Relaxed structures: amorphous Al42B42Si16 oxide

A learned potential made each cell by melting and quenching, and DFT then relaxed it at 0 K.

A cell of the glass, with its volume free (Al16B16O60Si6), relaxed in r2SCAN+rVV10:
98
Lattice="10.4986 0 0 0 10.4986 0 0 0 10.4986" pbc="T T T"
Al 3.258 0.611 0.069
B 4.559 2.963 0.195
B 5.841 4.943 0.407
O 4.591 8.417 0.701
O 9.886 1.177 0.838
Al 8.918 2.602 0.833
O 3.574 3.5 0.872
B 5.92 8.853 0.9
O 2.037 7.866 1.132
O 0.702 9.796 1.207
O 7.387 1.781 1.32
Si 2.54 4.7 1.287
O 6.594 5.087 1.495
B 10.136 0.116 1.573
O 3.507 0.273 1.735
O 9.506 3.914 1.706
O 8.393 7.166 1.67
B 1.018 8.576 1.725
O 6.438 9.717 1.767
Al 3.721 7.484 2.025
O 1.369 3.905 2.081
O 3.314 5.808 2.154
B 0.102 4.421 2.33
Al 7.554 0.391 2.416
Al 6.857 6.42 2.536
O 9.302 10.277 2.679
O 0.307 8.14 2.816
O 5.431 7.381 2.931
Al 9.486 6.851 3.066
O 10.496 5.493 3.152
Si 3.198 10.312 3.201
O 3.211 8.651 3.305
O 1.911 0.569 3.807
O 7.051 0.85 3.978
O 7.759 6.168 4.023
Al 10.226 9.19 4.237
O 4.581 10.269 4.205
Al 5.012 8.415 4.319
O 4.849 2.208 4.604
O 9.096 7.871 4.58
O 4.7 4.571 4.663
Si 5.707 0.864 4.809
Al 0.747 1.42 4.821
O 10.289 2.845 4.901
B 8.131 6.978 5.111
B 5.136 3.409 5.198
O 10.246 0.07 5.338
O 1.099 8.603 5.322
O 6.489 8.686 5.26
O 4.084 7.378 5.425
Al 4.057 5.655 5.824
Al 2.426 7.713 5.903
B 9.967 3.585 5.988
O 2.214 3.548 6.127
B 1.504 4.745 6.145
O 2.251 5.914 6.071
O 0.166 4.784 6.214
O 6.012 0.282 6.301
B 6.716 9.57 6.273
O 1.663 1.244 6.419
O 5.854 3.323 6.379
O 7.951 6.687 6.402
Al 1.016 9.946 6.583
B 2.142 2.438 6.96
O 9.094 3.219 6.983
O 2.652 9 7.153
O 7.667 9.363 7.245
B 5.755 4.4 7.251
O 4.581 5.072 7.343
O 6.876 4.823 7.886
Si 7.264 6.416 7.869
O 0.282 9.411 8.038
O 9.1 0.902 8.09
O 5.946 7.346 8.075
O 2.448 2.543 8.261
Si 9.269 2.475 8.404
B 3.057 8.947 8.481
Si 8.073 10.245 8.537
O 0.229 2.775 9.023
O 3.218 7.628 9.03
B 10.263 8.752 9.046
O 8.32 6.539 9.076
O 3.284 10.009 9.222
B 1.502 2.275 9.265
O 6.875 0.364 9.372
O 8.961 9.155 9.542
O 8.22 2.789 9.642
Al 5.072 7.39 9.594
O 0.249 7.676 9.712
Al 1.837 7.015 10.068
Al 6.609 1.87 10.203
O 1.86 1.598 10.332
O 4.731 1.645 10.328
O 5.053 5.827 10.307
O 5.765 3.592 10.369
O 1.933 5.353 10.422
Al 8.327 7.593 10.42
O 6.65 8.153 10.455

A cell of the glass, with its volume free (Al16B16O60Si6), relaxed in r2SCAN+rVV10:
98
Lattice="10.9921 0 0 0 10.9921 0 0 0 10.9921" pbc="T T T"
O 9.231 2.666 0.079
O 6.466 7.495 0.093
B 8.901 5.265 0.429
O 8.431 8.69 0.371
O 1.695 0.618 0.675
O 7.654 4.794 0.7
B 7.25 8.154 0.931
O 0.011 9.591 0.94
Al 9.334 10.254 0.892
B 10.045 2.085 0.964
O 3.671 7.631 0.956
B 1.56 1.938 1.123
O 0.337 2.542 1.113
O 1.78 4.817 1.078
O 0.515 7.202 1.079
O 9.951 5.115 1.413
O 2.66 2.635 1.453
Si 0.545 5.685 1.578
O 9.656 0.953 1.684
B 2.604 3.947 1.847
B 6.93 5.228 1.795
O 5.611 5.32 1.801
Al 1.316 10.397 1.957
B 3.012 8.014 2.065
O 7.122 8.219 2.301
O 2.41 9.166 2.336
O 8.487 10.104 2.52
O 3.287 4.392 2.895
O 7.753 5.618 2.873
Al 4.356 5.749 2.918
B 8.108 8.876 3.006
O 2.968 7.015 3.086
O 1.215 0.547 3.201
O 0.441 5.614 3.23
Al 8.96 0.661 3.338
Al 9.525 5.026 3.272
O 9.268 3.369 3.577
O 7.593 1.477 3.961
O 8.761 8.386 4.07
B 0.448 1.044 4.206
O 5.339 6.176 4.323
Al 1.631 6.637 4.26
O 10.227 0.467 4.462
Si 8.098 2.86 4.636
Al 7.092 5.671 4.568
O 9.178 5.978 4.772
O 0.875 2.149 4.896
O 6.978 3.99 4.886
O 0.322 7.645 4.856
Si 9.734 7.507 5.043
O 2.814 6.112 5.477
O 8.826 2.62 6.04
Al 4.86 6.535 5.975
O 6.838 6.608 6.153
Al 1.645 2.483 6.332
O 9.203 7.873 6.547
O 2.898 1.48 6.814
B 2.803 5.529 6.779
O 1.945 4.255 6.876
O 4.788 7.955 6.922
O 4.241 5.216 7.078
Si 8.023 6.99 7.198
O 3.866 10.061 7.372
Al 9.439 2.706 7.558
O 0.221 3.011 7.589
O 8.66 5.57 7.699
B 0.898 4.181 7.817
O 2.291 6.452 7.756
B 4.414 8.902 7.795
Si 3.741 0.622 7.875
O 5.247 1.163 8.137
O 9.2 1.294 8.541
B 7.812 4.8 8.467
O 7.563 7.749 8.619
O 8.267 3.531 8.706
Al 4.831 4.814 8.749
O 0.672 5.074 8.794
O 6.567 5.331 8.804
B 1.53 6.18 8.827
B 5.447 2.089 9.155
O 4.648 3.202 9.191
O 4.643 8.599 9.18
O 0.175 0.126 9.275
O 2.991 0.651 9.282
B 9.872 0.385 9.361
Al 5.924 7.189 9.469
O 4.401 6.232 9.688
O 10.473 8.295 9.686
Al 8.128 2.016 9.898
O 1.706 6.923 9.947
Al 8.884 7.702 9.926
O 6.456 1.873 10.036
Al 1.707 10.891 10.04
Al 3.369 7.69 10.229
O 8.967 0.041 10.346
O 9.127 6.043 10.368
O 2 9.168 10.422
Si 0.626 8.285 10.818

A cell of the glass, with its volume free (Al16B16O60Si6), relaxed in r2SCAN+rVV10:
98
Lattice="10.4693 0 0 0 10.4693 0 0 0 10.4693" pbc="T T T"
O 7.317 7.72 0.075
O 9.21 9.168 0.185
B 7.87 8.882 0.53
Al 6.497 3.108 0.838
O 0.229 4.045 1.039
O 1.264 8.788 1.089
O 2.736 0.517 1.251
Al 8.775 4.328 1.33
O 7.165 9.756 1.312
Al 4.373 1.157 1.383
O 9.791 0.829 1.513
O 8.156 2.576 1.526
O 7.052 4.727 1.565
Al 10.262 9.619 1.751
O 5.093 2.713 1.931
B 8.795 1.465 2.107
O 9.632 5.736 2.112
O 4.983 10.264 2.175
B 0.384 4.806 2.334
Al 2.406 9.552 2.323
B 6.167 9.678 2.341
O 1.589 5.488 2.46
O 5.188 6.776 2.631
O 9.158 8.66 2.795
Al 6.415 5.61 2.939
O 3.124 3.817 3.196
B 2.61 5.101 3.267
Al 9.356 6.991 3.299
O 3.288 8.474 3.28
O 0.923 9.959 3.278
O 8.328 1.018 3.363
Si 4.641 3.309 3.435
O 10.434 3.916 3.406
O 6.539 9.202 3.547
Si 4.156 7.242 3.793
Al 8.141 9.71 3.809
O 5.731 4.339 3.913
O 7.774 6.334 3.859
O 3.159 5.979 4.133
O 2.65 0.773 4.429
O 4.662 1.999 4.37
O 0.149 7.056 4.446
B 10.042 4.099 4.709
Si 1.171 0.16 4.78
B 3.77 1.175 5.067
O 0.128 1.298 5.148
Al 8.832 1.5 5.114
O 8.952 3.347 5.125
O 4.917 7.396 5.223
B 7.703 6.417 5.309
O 8.64 10.133 5.414
O 0.13 4.99 5.606
B 0.388 6.352 5.562
O 8.248 7.556 5.768
O 7.271 1.87 5.998
O 7.291 5.394 6.001
O 1.346 9.53 5.996
O 4.16 0.887 6.31
Al 7.523 3.711 6.314
B 4.55 7.03 6.502
Al 5.649 1.727 6.639
O 0.811 6.999 6.726
Al 8.442 8.959 6.679
O 5.63 3.507 6.826
O 4.658 5.71 6.91
B 4.613 4.397 7.149
Si 0.922 8.548 7.203
O 4.1 7.957 7.351
O 3.504 3.816 7.748
O 7.123 9.401 7.665
O 8.383 3.715 7.823
O 9.891 9.076 7.768
O 5.882 0.829 8.226
B 7.151 0.095 8.315
O 1.817 8.591 8.592
Al 3.793 8.714 8.841
O 8.199 0.639 8.942
O 1.165 4.149 8.968
O 3.704 0.098 9.142
B 8.002 3.868 9.067
Si 2.766 3.87 9.181
Al 9.673 10.23 9.248
B 4.968 0.723 9.295
O 0.707 0.494 9.471
O 6.859 3.48 9.664
O 5.364 8.773 9.696
Al 2.238 0.91 10.017
O 2.884 2.504 9.991
O 8.986 4.525 9.951
Si 0.17 4.83 10.021
O 3.47 5.024 10.095
B 4.049 6.254 10.116
O 0.42 6.399 10.064
O 5.397 6.41 10.088
O 3.235 7.388 10.142
B 6.002 7.667 10.105
Al 1.492 7.709 10.179
O 5.351 1.346 10.418

A cell of the glass, with its volume free (Al16B16O60Si6), relaxed in r2SCAN+rVV10:
98
Lattice="10.8423 0 0 0 10.8423 0 0 0 10.8423" pbc="T T T"
O 9.187 7.226 0.038
O 7.634 0.249 0.442
Al 4.229 3.554 0.388
Al 4.489 8.355 0.494
B 10.482 3.702 0.808
O 2.564 0.458 0.915
O 10.174 9.09 1.068
Al 8.521 6.012 1.295
O 2.971 8.133 1.25
B 7.33 1.139 1.431
O 0.139 2.609 1.382
O 9.465 4.443 1.474
O 8.012 2.227 1.739
O 6.935 6.793 1.771
O 3.981 3.624 2.071
B 1.938 8.174 2.055
O 6.175 0.848 2.192
O 5.424 8.554 2.3
Si 2.471 0.042 2.422
O 1.196 7.16 2.5
O 1.51 9.509 2.531
B 6.483 7.667 2.632
Al 10.546 9.6 2.678
Al 8.653 3.444 2.776
O 9.249 6.66 2.797
Al 0.233 1.855 2.923
O 3.873 10.254 3.007
O 10.03 0.349 3.097
B 3.22 4.074 3.1
O 1.895 4.396 3.132
B 5.019 9.624 3.101
O 1.78 1.147 3.338
O 7.624 4.61 3.512
Al 10.761 6.945 3.619
Si 5.944 0.987 3.77
O 9.766 2.63 3.892
Al 7.999 6.206 4.003
O 6.963 7.726 3.952
O 5.925 10.122 4.097
O 10.489 8.612 4.201
O 4.697 1.69 4.366
O 3.755 4.271 4.417
O 7.312 1.544 4.534
Al 9.216 1.023 4.668
O 0.111 5.618 4.777
Al 1.825 4.733 4.907
Al 7.144 9.157 5.108
O 8.591 10.144 5.102
Al 4.576 3.093 5.418
O 8.849 6.424 5.488
O 1.38 3.164 5.612
B 7.253 2.446 5.686
B 9.857 5.526 5.655
O 10.576 0.614 5.754
Al 10.232 9.505 5.758
O 6.232 3.198 5.99
O 2.261 5.909 6.14
O 8.481 2.285 6.301
B 0.875 0.259 6.427
B 2.199 2.496 6.39
O 9.815 4.535 6.549
O 1.08 9.794 6.474
O 3.483 2.686 6.71
O 6.777 8.782 6.685
O 1.647 1.275 7.092
Si 9.091 3.393 7.411
O 9.648 8.818 7.353
Si 1.812 6.164 7.649
O 0.554 7.238 7.751
Al 7.877 8.802 7.981
O 1.236 4.761 8.248
B 10.586 8.198 8.235
O 10.284 2.744 8.279
O 7.891 3.865 8.3
B 2.115 1.248 8.507
O 5.391 5.325 8.543
O 3.031 6.683 8.571
O 8.027 7.227 8.727
O 2.806 0.222 8.919
Si 0.649 3.528 9.064
O 1.77 2.351 9.233
O 7.74 10.043 9.163
Al 6.751 4.619 9.299
Si 4.198 5.947 9.444
O 6.53 1.253 9.453
O 10.565 8.617 9.558
B 8.299 6.711 9.886
B 7.287 0.17 9.95
B 5.74 2.127 10.093
O 3.488 4.75 10.29
Al 3.653 0.246 10.442
O 0.03 4.148 10.425
O 7.76 5.573 10.449
O 4.918 6.988 10.448
O 4.449 1.865 10.53
O 6.018 3.44 10.466
O 4.818 9.885 10.708
B 10.02 8.398 10.788

A cell of the glass, with its volume free (Al16B16O60Si6), relaxed in r2SCAN+rVV10:
98
Lattice="10.6302 0 0 0 10.6302 0 0 0 10.6302" pbc="T T T"
O 9.546 6.073 0.13
Al 5.691 7.253 0.264
B 3.653 8.886 0.609
B 8.496 10.386 0.599
O 5.117 8.935 0.655
O 9.794 0.12 0.994
Al 4.716 2.567 0.996
B 7.49 3.795 1.085
Al 0.479 3.229 1.245
O 6.078 3.718 1.259
O 4.789 0.989 1.503
O 0.81 7.29 1.528
O 7.521 10.552 1.511
Si 10.259 6.192 1.642
O 5.18 6.302 1.557
Al 5.817 10.277 1.626
O 3.109 8.606 1.818
O 9.694 2.266 2.023
O 1.797 2.451 2.028
O 0.176 4.736 2.001
B 9.842 0.838 2.133
O 3.807 3.607 2.147
O 8.033 3.913 2.387
Al 5.127 4.864 2.406
Si 1.931 7.816 2.594
O 9.125 6.591 2.674
B 2.619 3.181 2.798
B 8.919 3.074 2.921
O 2.519 6.468 3.305
O 10.038 0.388 3.384
O 5.748 9.711 3.357
B 8.456 7.423 3.538
O 7.143 7.127 3.745
O 1.325 8.824 3.665
O 4.778 5.193 4.048
O 2.33 3.496 4.104
O 9.062 8.494 4.094
Al 5.86 8.11 4.227
Al 10.484 9.423 4.216
O 8.997 2.843 4.264
Si 3.663 6.28 4.444
O 7.592 0.613 4.521
Si 6.18 10.593 4.7
O 6.151 2.961 4.837
O 4.305 7.69 4.755
Al 9.23 1.003 4.948
O 4.991 0.934 5.21
B 5.078 2.313 5.337
Al 7.701 3.113 5.557
Si 2.769 3.891 5.616
O 6.268 9.234 5.658
O 10.362 10.445 5.683
O 2.99 5.539 5.774
O 4.022 2.952 5.976
O 9.063 6.404 6.31
O 0.716 7.005 6.301
O 8.676 1.9 6.431
B 10.051 7.281 6.678
O 1.64 3.924 6.793
O 7.261 4.282 6.873
O 6.336 7.036 7.019
Si 5.906 8.564 7.179
Al 1.476 5.812 7.278
Al 7.7 6.032 7.258
O 9.81 8.395 7.45
O 4.377 8.83 7.431
Al 10.509 9.969 7.414
O 6.106 2.318 7.636
B 9.31 1.857 7.691
B 6.312 3.643 7.699
O 1.672 10.001 7.896
B 2.31 0.664 8.173
O 9.694 0.68 8.172
O 9.614 3.102 8.183
O 6.921 9.339 8.164
O 3.651 0.586 8.344
O 1.595 1.772 8.254
O 2.627 6.887 8.312
Al 0.846 3.32 8.415
Al 2.971 8.767 8.399
O 5.574 4.469 8.504
O 0.419 5.115 8.521
Al 5.104 1.379 8.765
O 8.31 5.775 8.911
B 3.609 6.264 9.078
B 4.501 4.061 9.245
O 3.426 4.88 9.344
B 7.139 10.116 9.262
Al 9.584 4.462 9.531
O 4.667 6.916 9.53
O 6.258 0.452 9.641
O 4.498 2.79 9.844
O 8.287 9.883 9.984
B 8.347 6.48 10.111
O 2.988 9.042 10.11
O 0.347 3.37 10.201
O 8.168 3.779 10.592
O 7.398 7.239 10.617

A cell of the glass, with its volume free (Al16B16O60Si6), relaxed in r2SCAN+rVV10:
98
Lattice="10.6215 0 0 0 10.6215 0 0 0 10.6215" pbc="T T T"
O 4.608 4.279 0.026
O 2.807 0.67 0.136
B 7.959 4.745 0.06
O 3.633 8.785 0.183
O 9.798 7.526 0.365
O 8.712 9.474 0.377
Al 7.476 0.137 0.595
Al 10.552 5.944 0.554
O 5.413 6.966 0.733
Si 3.42 3.594 0.834
O 8.482 1.601 0.853
Al 10.245 1.709 0.907
O 1.332 8.972 0.87
O 7.556 5.524 1.086
B 3.704 0.929 1.176
O 4.033 2.195 1.477
Al 10.258 9.054 1.496
Si 6.36 6.309 1.889
Al 2.899 9.052 1.918
O 4.177 10.506 1.937
O 10.554 0.235 1.976
O 10.617 2.921 2.025
O 2.742 4.435 2.02
O 0.747 5.741 2.008
O 6.834 0.402 2.241
Al 7.702 2.004 2.449
O 6.584 3.275 2.449
B 1.527 4.774 2.542
O 7.096 7.448 2.722
O 5.5 5.322 2.84
B 0.853 0.289 2.994
O 9.752 8.54 3.028
B 5.634 3.977 3.122
O 3.612 7.996 3.088
O 1.94 10.1 3.082
Al 5.402 0.265 3.315
Al 10.557 2.729 3.762
O 1.138 4.222 3.782
Al 8.315 8.048 3.795
O 8.737 2.351 3.872
O 4.786 3.409 4.034
O 0.882 1.168 4.053
O 3.983 1.131 4.23
B 3.904 8.68 4.212
O 5.286 9.283 4.201
O 6.212 1.455 4.539
Al 2.556 0.205 4.745
B 4.873 2.183 4.726
O 7.526 9.143 4.915
O 8.803 6.751 4.973
O 3.094 9.175 5.142
B 6.247 9.003 5.24
Al 7.569 2.386 5.252
Al 1.267 4.45 5.497
O 0.119 3.064 5.626
B 9.812 6.312 5.554
O 6.716 3.778 5.895
O 2.854 4.659 6.049
O 0.275 5.826 5.993
O 4.741 2.459 6.243
O 5.723 8.622 6.43
O 2.572 0.743 6.458
O 4.367 6.433 6.547
O 8.499 1.935 6.615
B 5.615 3.603 6.635
Si 9.995 2.333 6.936
B 3.317 5.618 6.881
O 0.084 0.904 7.256
Si 5.436 7.342 7.359
Al 3.976 1.478 7.567
O 6.884 6.648 7.597
Si 1.546 0.506 7.717
O 5.231 4.236 7.763
O 2.533 5.847 8.003
O 10.291 3.414 8.077
O 9.127 6.175 8.051
O 4.666 10.588 8.195
B 8 6.864 8.326
O 1.64 9.755 8.535
O 2.37 1.701 8.57
Al 10.03 4.915 8.787
O 4.837 7.647 8.823
O 5.177 2.003 9.005
B 5.45 0.601 9.107
B 2.169 5.979 9.276
Al 5.618 3.692 9.374
O 7.971 7.827 9.362
O 0.84 5.696 9.618
O 7.26 4.046 9.792
O 6.309 0.09 9.995
B 1.881 1.899 9.963
O 0.586 1.41 10.125
Al 2.234 9.678 10.136
O 2.972 6.42 10.278
Si 4.301 7.384 10.303
B 8.766 8.212 10.371
O 2.223 3.142 10.462
O 9.371 4.795 10.471
